Relaxed structures: I41md TaAs(101) on P63mc BeO(11-20)

3 cells of TaAs(101) on 3 of BeO(11-20), with [11-1] along [1-101]; the film is strained by +1.3% and −4.0% in the plane and +1.2% along its normal. The learned potential PET-MAD placed the film on the substrate, for up to three pairs of terminations. DFT then relaxed up to 6 Å on each side of the interface, with the rest of the substrate held and the rest of the film rigid, and the same atoms of each slab alone.

The interface (24 As, 72 Be, 72 O and 24 Ta atoms), relaxed in r2SCAN+rVV10:
192
Lattice="4.3662 4.657 0 -8.7324 4.657 0 0 0 43.2" pbc="T T F"
O -3.793 3.904 7.023
O 0.573 3.904 7.023
O -5.976 5.413 7.023
O -1.61 5.413 7.023
O 2.756 5.413 7.023
O -3.793 8.561 7.023
Be -0.107 0.61 7.204
Be -6.658 4.052 7.204
Be -2.291 4.052 7.204
Be 2.075 4.052 7.204
Be -4.474 5.266 7.204
Be -0.107 5.266 7.204
Be -2.18 1.57 8.287
O 0.538 1.551 8.319
Be -4.364 3.09 8.286
O -1.646 3.109 8.318
Be 0.002 3.09 8.286
O 2.72 3.109 8.318
Be -6.546 6.227 8.287
O -3.828 6.208 8.319
Be -2.18 6.227 8.287
O 0.538 6.208 8.319
Be -4.364 7.746 8.286
O -1.646 7.766 8.318
Be -0.004 0.772 9.692
Be -6.554 3.886 9.692
O -3.833 3.877 9.676
Be -2.188 3.886 9.692
O 0.533 3.877 9.676
Be 2.179 3.886 9.692
O -6.017 5.438 9.676
Be -4.371 5.429 9.692
O -1.651 5.438 9.676
Be -0.004 5.429 9.692
O 2.715 5.438 9.676
O -3.833 8.534 9.676
Be -2.183 1.552 11.014
O 0.533 1.552 11.014
Be -4.366 3.105 11.014
O -1.65 3.105 11.014
Be 0 3.105 11.014
O 2.716 3.105 11.014
Be -6.549 6.209 11.014
O -3.833 6.209 11.014
Be -2.183 6.209 11.014
O 0.533 6.209 11.014
Be -4.366 7.762 11.014
O -1.65 7.762 11.014
Be 0 0.776 12.358
Be -6.549 3.881 12.358
O -3.833 3.881 12.358
Be -2.183 3.881 12.358
O 0.533 3.881 12.358
Be 2.183 3.881 12.358
O -6.016 5.433 12.358
Be -4.366 5.433 12.358
O -1.65 5.433 12.358
Be 0 5.433 12.358
O 2.716 5.433 12.358
O -3.833 8.538 12.358
Be -2.183 1.552 13.702
O 0.533 1.552 13.702
Be -4.366 3.105 13.702
O -1.65 3.105 13.702
Be 0 3.105 13.702
O 2.716 3.105 13.702
Be -6.549 6.209 13.702
O -3.833 6.209 13.702
Be -2.183 6.209 13.702
O 0.533 6.209 13.702
Be -4.366 7.762 13.702
O -1.65 7.762 13.702
Be 0 0.776 15.047
Be -6.549 3.881 15.047
O -3.833 3.881 15.047
Be -2.183 3.881 15.047
O 0.533 3.881 15.047
Be 2.183 3.881 15.047
O -6.016 5.433 15.047
Be -4.366 5.433 15.047
O -1.65 5.433 15.047
Be 0 5.433 15.047
O 2.716 5.433 15.047
O -3.833 8.538 15.047
Be -2.183 1.552 16.391
O 0.533 1.552 16.391
Be -4.366 3.105 16.391
O -1.65 3.105 16.391
Be 0 3.105 16.391
O 2.716 3.105 16.391
Be -6.549 6.209 16.391
O -3.833 6.209 16.391
Be -2.183 6.209 16.391
O 0.533 6.209 16.391
Be -4.366 7.762 16.391
O -1.65 7.762 16.391
Be 0.003 0.777 17.741
Be -6.548 3.878 17.742
O -3.835 3.874 17.736
Be -2.184 3.885 17.732
O 0.532 3.882 17.743
Be 2.18 3.879 17.723
O -6.023 5.427 17.736
Be -4.371 5.427 17.724
O -1.645 5.437 17.736
Be 0 5.434 17.744
O 2.72 5.434 17.728
O -3.83 8.543 17.733
Be -2.178 1.559 19.05
O 2.714 3.097 19.03
O -3.836 6.2 19.037
O 0.527 1.553 19.112
Be -4.362 3.102 19.084
O -1.649 3.114 19.064
Be -0.009 3.11 19.085
Be -6.552 6.204 19.079
Be -2.183 6.213 19.075
O 0.547 6.205 19.1
Be -4.371 7.748 19.05
O -1.648 7.761 19.097
Be 2.177 3.844 20.405
O -3.818 3.893 20.43
O -6.042 5.397 20.438
Be -4.369 5.422 20.412
O 2.721 5.401 20.406
O -1.598 5.458 20.428
O -3.839 8.536 20.421
Be -0.015 0.734 20.453
Be -6.566 3.884 20.46
Be -2.159 3.916 20.451
O 0.542 3.88 20.468
Be 0.024 5.439 20.487
Be -2.189 1.691 21.535
O 2.718 2.967 21.573
O -3.761 6.225 21.593
Be -4.471 7.591 21.571
Be -0.051 3.007 21.699
Be -4.393 3.115 21.708
O -1.577 3.078 21.67
Be -6.643 6.23 21.695
Be -2.224 6.275 21.683
O 0.656 6.345 21.793
O -1.607 7.82 21.817
O 0.485 1.481 21.871
As 1.787 4.195 23.726
As -1.349 5.583 23.69
As -4.083 7.497 23.931
Ta -0.087 0.682 23.988
Ta -3.335 1.965 24.104
Ta -5.98 3.57 24.069
Ta -0.362 3.646 24.987
Ta -3.419 5.158 25.022
Ta -6.249 6.709 24.997
As -1.542 1.55 25.99
As -4.489 3.074 26.087
As -7.356 4.658 26.068
As -1.687 4.796 26.929
As 1.254 3.258 26.951
As -4.594 6.366 26.972
Ta 3.603 4.191 27.494
Ta 0.691 5.721 27.465
Ta -2.234 7.267 27.494
Ta -0.908 2.737 28.297
Ta -3.814 4.294 28.314
Ta -6.734 5.851 28.319
As 2.338 5.318 29.442
As -0.572 6.87 29.442
As -3.483 8.422 29.442
As 0.766 2.374 30.275
As -2.145 3.927 30.275
As -5.055 5.479 30.275
Ta 0.207 4.827 30.811
Ta -2.704 6.379 30.811
Ta -5.615 7.932 30.811
Ta -1.371 1.876 31.665
Ta -4.282 3.429 31.665
Ta -7.193 4.981 31.665
As 1.866 4.432 32.724
As -1.045 5.984 32.724
As -3.956 7.536 32.724
As 0.294 1.493 33.674
As -2.617 3.046 33.674
As -5.528 4.598 33.674
Ta -0.233 4.004 34.195
Ta -3.144 5.556 34.195
Ta -6.054 7.109 34.195
Ta 2.436 5.494 34.895
Ta -0.475 7.047 34.895
Ta -3.385 8.599 34.895
As 1.447 3.626 36.21
As -1.464 5.178 36.21
As -4.375 6.731 36.21

The strained slab of I41md TaAs(101) alone (24 As and 24 Ta atoms), relaxed in r2SCAN+rVV10:
48
Lattice="4.3662 4.657 0 -8.7324 4.657 0 0 0 25.92" pbc="T T F"
As 1.671 4.135 6.654
As -1.24 5.687 6.654
As -4.151 7.24 6.654
Ta -0.361 0.346 7.347
Ta -3.272 1.898 7.347
Ta -6.183 3.45 7.347
Ta -0.491 3.586 7.986
Ta -3.402 5.138 7.986
Ta -6.313 6.691 7.986
As -1.586 1.553 9.208
As -4.497 3.105 9.208
As -7.408 4.657 9.208
As 1.197 3.246 9.967
As -1.714 4.798 9.967
As -4.625 6.351 9.967
Ta 3.556 4.162 10.574
Ta 0.645 5.715 10.574
Ta -2.265 7.267 10.574
Ta -0.931 2.765 11.396
Ta -3.841 4.317 11.396
Ta -6.752 5.869 11.396
As 2.314 5.338 12.53
As -0.597 6.89 12.53
As -3.507 8.443 12.53
As 0.742 2.395 13.364
As -2.169 3.947 13.364
As -5.08 5.499 13.364
Ta 0.182 4.847 13.899
Ta -2.728 6.4 13.899
Ta -5.639 7.952 13.899
Ta -1.395 1.897 14.753
Ta -4.306 3.449 14.753
Ta -7.217 5.001 14.753
As 1.842 4.452 15.812
As -1.069 6.004 15.812
As -3.98 7.557 15.812
As 0.27 1.514 16.762
As -2.641 3.066 16.762
As -5.552 4.618 16.762
Ta -0.257 4.024 17.283
Ta -3.168 5.577 17.283
Ta -6.079 7.129 17.283
Ta 2.412 5.515 17.984
Ta -0.499 7.067 17.984
Ta -3.41 8.619 17.984
As 1.423 3.647 19.298
As -1.488 5.199 19.298
As -4.399 6.751 19.298

The interface (24 As, 72 Be, 72 O and 24 Ta atoms), relaxed in r2SCAN+rVV10:
192
Lattice="4.3662 4.657 0 -8.7324 4.657 0 0 0 43.2" pbc="T T F"
O -3.793 3.904 7.023
O 0.573 3.904 7.023
O -5.976 5.413 7.023
O -1.61 5.413 7.023
O 2.756 5.413 7.023
O -3.793 8.561 7.023
Be -0.107 0.61 7.204
Be -6.658 4.052 7.204
Be -2.291 4.052 7.204
Be 2.075 4.052 7.204
Be -4.474 5.266 7.204
Be -0.107 5.266 7.204
Be -2.18 1.57 8.287
O 0.538 1.551 8.319
Be -4.364 3.09 8.287
O -1.646 3.109 8.318
Be 0.002 3.09 8.287
O 2.72 3.109 8.318
Be -6.546 6.227 8.287
O -3.828 6.208 8.319
Be -2.18 6.227 8.287
O 0.538 6.208 8.319
Be -4.364 7.746 8.287
O -1.646 7.766 8.318
Be -0.004 0.772 9.692
Be -6.554 3.886 9.692
O -3.833 3.877 9.677
Be -2.188 3.886 9.692
O 0.533 3.877 9.677
Be 2.179 3.886 9.692
O -6.017 5.438 9.676
Be -4.371 5.429 9.692
O -1.651 5.438 9.676
Be -0.004 5.429 9.692
O 2.715 5.438 9.676
O -3.833 8.534 9.677
Be -2.183 1.552 11.014
O 0.533 1.552 11.014
Be -4.366 3.105 11.014
O -1.65 3.105 11.014
Be 0 3.105 11.014
O 2.716 3.105 11.014
Be -6.549 6.209 11.014
O -3.833 6.209 11.014
Be -2.183 6.209 11.014
O 0.533 6.209 11.014
Be -4.366 7.762 11.014
O -1.65 7.762 11.014
Be 0 0.776 12.358
Be -6.549 3.881 12.358
O -3.833 3.881 12.358
Be -2.183 3.881 12.358
O 0.533 3.881 12.358
Be 2.183 3.881 12.358
O -6.016 5.433 12.358
Be -4.366 5.433 12.358
O -1.65 5.433 12.358
Be 0 5.433 12.358
O 2.716 5.433 12.358
O -3.833 8.538 12.358
Be -2.183 1.552 13.703
O 0.533 1.552 13.703
Be -4.366 3.105 13.703
O -1.65 3.105 13.703
Be 0 3.105 13.703
O 2.716 3.105 13.703
Be -6.549 6.209 13.703
O -3.833 6.209 13.703
Be -2.183 6.209 13.703
O 0.533 6.209 13.703
Be -4.366 7.762 13.703
O -1.65 7.762 13.703
Be 0 0.776 15.047
Be -6.549 3.881 15.047
O -3.833 3.881 15.047
Be -2.183 3.881 15.047
O 0.533 3.881 15.047
Be 2.183 3.881 15.047
O -6.016 5.433 15.047
Be -4.366 5.433 15.047
O -1.65 5.433 15.047
Be 0 5.433 15.047
O 2.716 5.433 15.047
O -3.833 8.538 15.047
Be -2.183 1.552 16.391
O 0.533 1.552 16.391
Be -4.366 3.105 16.391
O -1.65 3.105 16.391
Be 0 3.105 16.391
O 2.716 3.105 16.391
Be -6.549 6.209 16.391
O -3.833 6.209 16.391
Be -2.183 6.209 16.391
O 0.533 6.209 16.391
Be -4.366 7.762 16.391
O -1.65 7.762 16.391
Be 0 0.777 17.74
Be -6.549 3.882 17.734
O -3.829 3.883 17.731
Be -2.18 3.878 17.739
O 0.536 3.88 17.735
Be 2.186 3.881 17.741
O -6.014 5.435 17.734
Be -4.364 5.436 17.738
O -1.648 5.431 17.732
Be 0.003 5.433 17.736
O 2.718 5.433 17.738
O -3.832 8.539 17.735
O 0.534 1.546 19.081
Be -2.18 1.552 19.077
Be -4.364 3.103 19.055
O -1.646 3.106 19.08
Be 0.003 3.1 19.065
O 2.717 3.109 19.082
Be -6.549 6.213 19.065
O -3.831 6.208 19.078
Be -2.182 6.21 19.058
O 0.535 6.204 19.071
Be -4.367 7.762 19.07
O -1.649 7.766 19.068
O -3.825 3.885 20.43
O 0.542 3.876 20.445
O -6.009 5.435 20.439
O -1.643 5.429 20.433
O -3.829 8.533 20.448
Be 0.005 0.758 20.481
Be -6.548 3.9 20.457
Be -2.175 3.887 20.476
Be 2.196 3.891 20.486
Be -4.357 5.424 20.473
Be 0.008 5.417 20.46
O 2.724 5.432 20.456
Be -4.468 2.949 21.534
Be -2.286 6.367 21.545
Be -2.272 1.689 21.628
Be -0.105 2.943 21.568
Be -6.65 6.365 21.566
Be -4.454 7.613 21.612
O 0.577 1.578 21.737
O -1.609 3.081 21.743
O 2.761 3.069 21.748
O -3.786 6.228 21.739
O 0.569 6.242 21.703
O -1.608 7.737 21.699
As 2.342 5.423 24.348
As -3.573 8.551 24.345
As -0.618 6.947 24.45
As 0.681 2.423 25.121
As -2.217 3.974 25.129
As -5.136 5.533 25.11
Ta 3.031 3.31 25.817
Ta 0.134 4.859 25.824
Ta -2.793 6.412 25.815
Ta -1.46 1.914 26.546
Ta -7.276 5.008 26.527
Ta -4.355 3.483 26.562
As -1.097 6.078 27.748
As -4.007 7.629 27.747
As 1.816 4.526 27.751
As 0.241 1.576 28.537
As -5.589 4.686 28.547
As -2.667 3.13 28.554
Ta -0.314 4.037 29.149
Ta -3.23 5.589 29.148
Ta -6.137 7.147 29.145
Ta -1.892 1.085 29.971
Ta -4.803 2.638 29.971
Ta -7.713 4.19 29.971
As 1.354 3.668 31.09
As -1.557 5.22 31.09
As -4.468 6.772 31.09
As -0.259 0.646 31.938
As -3.17 2.198 31.938
As -6.081 3.75 31.938
Ta -0.804 3.128 32.389
Ta -3.715 4.68 32.389
Ta -6.625 6.232 32.389
Ta 1.991 4.846 33.38
Ta -0.92 6.398 33.38
Ta -3.831 7.951 33.38
As 0.842 2.707 34.25
As -2.069 4.26 34.25
As -4.979 5.812 34.25
As 3.654 4.453 35.486
As 0.743 6.005 35.486
As -2.168 7.558 35.486
Ta -1.178 2.419 35.794
Ta -4.089 3.971 35.794
Ta -7 5.523 35.794
Ta 1.321 3.583 36.465
Ta -1.589 5.135 36.465
Ta -4.5 6.687 36.465

The strained slab of I41md TaAs(101) alone (24 As and 24 Ta atoms), relaxed in r2SCAN+rVV10:
48
Lattice="4.3662 4.657 0 -8.7324 4.657 0 0 0 25.6" pbc="T T F"
As 2.407 5.459 6.745
As -0.504 7.011 6.745
As -3.415 8.563 6.745
As 0.797 2.455 7.527
As -2.114 4.007 7.527
As -5.025 5.559 7.527
Ta 0.228 4.893 8.213
Ta -2.682 6.446 8.213
Ta -5.593 7.998 8.213
Ta -1.354 1.931 8.939
Ta -4.265 3.483 8.939
Ta -7.176 5.035 8.939
As 1.915 4.548 10.146
As -0.996 6.101 10.146
As -3.907 7.653 10.146
As 0.338 1.598 10.939
As -2.572 3.151 10.939
As -5.483 4.703 10.939
Ta -0.217 4.06 11.543
Ta -3.127 5.613 11.543
Ta -6.038 7.165 11.543
Ta -1.793 1.107 12.367
Ta -4.703 2.659 12.367
Ta -7.614 4.212 12.367
As 1.453 3.69 13.486
As -1.458 5.242 13.486
As -4.368 6.794 13.486
As -0.16 0.668 14.334
As -3.07 2.22 14.334
As -5.981 3.772 14.334
Ta -0.704 3.15 14.784
Ta -3.615 4.702 14.784
Ta -6.526 6.254 14.784
Ta 2.09 4.868 15.775
Ta -0.821 6.42 15.775
Ta -3.731 7.972 15.775
As 0.942 2.729 16.645
As -1.969 4.281 16.645
As -4.88 5.834 16.645
As 3.753 4.475 17.882
As 0.842 6.027 17.882
As -2.069 7.579 17.882
Ta -1.079 2.44 18.19
Ta -3.99 3.993 18.19
Ta -6.9 5.545 18.19
Ta 1.421 3.605 18.86
Ta -1.49 5.157 18.86
Ta -4.401 6.709 18.86
